Relaxed structures: Zn0.0625Cd0.9375Te/MgTe on Zn0.1875Cd0.8125Te(001)

Each layer is strained to the substrate's lattice, and an alloy is one quasirandom cell.

Bulk Zn0.0625Cd0.9375Te, strained in its (001) plane (Zn0.0625Cd0.9375Te), relaxed in r2SCAN+rVV10:
{"group": "P-4m2", "cell": {"a": 9.115, "c": 13.151}, "sites": [["Cd", "1b", 0.5, 0.5, 0], ["Cd", "1c", 0.5, 0.5, 0.5], ["Cd", "1d", 0, 0, 0.5], ["Cd", "2g", 0, 0.5, 0.5006], ["Cd", "2g", 0, 0.5, 0.9992], ["Cd", "8l", 0.2468, 0.2482, 0.7526], ["Te", "4j", 0, 0.2384, 0.8826], ["Te", "4j", 0, 0.25, 0.3748], ["Te", "4k", 0.2492, 0.5, 0.6274], ["Te", "4k", 0.2499, 0.5, 0.1249], ["Zn", "1a", 0, 0, 0]]}

Bulk MgTe, strained in its (001) plane (MgTe), relaxed in r2SCAN+rVV10:
{"group": "I-4m2", "cell": {"a": 4.557, "c": 6.459}, "sites": [["Mg", "2a", 0, 0, 0], ["Te", "2d", 0, 0.5, 0.75]]}

A superlattice of the two layers (22 Cd, 24 Mg, 48 Te and 2 Zn atoms), relaxed in r2SCAN:
96
Lattice="9.1146 0 0 0 9.1146 0 0 0 39.1021" pbc="T T T"
Zn 0 0 0.791
Cd 4.557 0 0.779
Cd 0 4.557 0.756
Cd 4.557 4.557 0.768
Te 2.177 0 2.331
Te 6.938 0 2.331
Te 2.277 4.557 2.421
Te 6.837 4.557 2.421
Cd 2.263 2.253 4.046
Cd 6.852 2.253 4.046
Cd 2.262 6.862 4.046
Cd 6.852 6.862 4.046
Te 0 2.279 5.731
Te 4.557 2.272 5.702
Te 0 6.835 5.731
Te 4.557 6.843 5.702
Cd 0 0 7.388
Cd 4.557 0 7.377
Cd 0 4.557 7.397
Cd 4.557 4.557 7.387
Te 2.279 0 9.043
Te 6.835 0 9.043
Te 2.272 4.557 9.072
Te 6.842 4.557 9.072
Cd 2.251 2.262 10.727
Cd 6.863 2.262 10.727
Cd 2.251 6.852 10.727
Cd 6.863 6.852 10.727
Te 0 2.175 12.443
Te 4.557 2.279 12.351
Te 4.557 6.836 12.351
Te 0 6.94 12.443
Zn 0 0 13.99
Cd 4.557 0 14.013
Cd 0 4.557 13.989
Cd 4.557 4.557 14.007
Te 2.168 0 15.547
Te 6.946 0 15.547
Te 2.274 4.557 15.656
Te 6.841 4.557 15.656
Cd 2.255 2.245 17.272
Cd 6.859 2.245 17.272
Cd 2.255 6.87 17.272
Cd 6.859 6.87 17.272
Te 4.557 2.256 18.924
Te 4.557 6.858 18.924
Te 0 2.271 18.977
Te 0 6.843 18.977
Mg 4.557 4.557 20.509
Mg 0 0 20.575
Mg 4.557 0 20.551
Mg 0 4.557 20.559
Te 2.292 4.557 22.149
Te 6.822 4.557 22.149
Te 2.286 0 22.17
Te 6.829 0 22.17
Mg 2.283 2.284 23.771
Mg 6.832 2.284 23.771
Mg 2.283 6.831 23.771
Mg 6.832 6.831 23.771
Te 0 2.28 25.379
Te 4.557 2.28 25.386
Te 0 6.834 25.379
Te 4.557 6.835 25.386
Mg 0 0 26.992
Mg 4.557 0 26.995
Mg 0 4.557 26.993
Mg 4.557 4.557 26.995
Te 2.28 0 28.607
Te 6.835 0 28.607
Te 2.279 4.557 28.603
Te 6.836 4.557 28.603
Mg 2.283 2.282 30.217
Mg 6.832 2.282 30.217
Mg 2.283 6.833 30.217
Mg 6.832 6.833 30.217
Te 0 2.284 31.819
Te 4.557 2.291 31.837
Te 0 6.831 31.819
Te 4.557 6.824 31.837
Mg 0 0 33.418
Mg 4.557 0 33.431
Mg 0 4.557 33.437
Mg 4.557 4.557 33.476
Te 2.273 0 35.028
Te 6.842 0 35.028
Te 2.257 4.557 35.076
Te 6.858 4.557 35.076
Mg 2.248 2.257 36.663
Mg 6.866 2.257 36.663
Mg 2.248 6.857 36.663
Mg 6.866 6.857 36.663
Te 4.557 2.276 38.206
Te 4.557 6.838 38.206
Te 0 2.163 38.319
Te 0 6.951 38.319
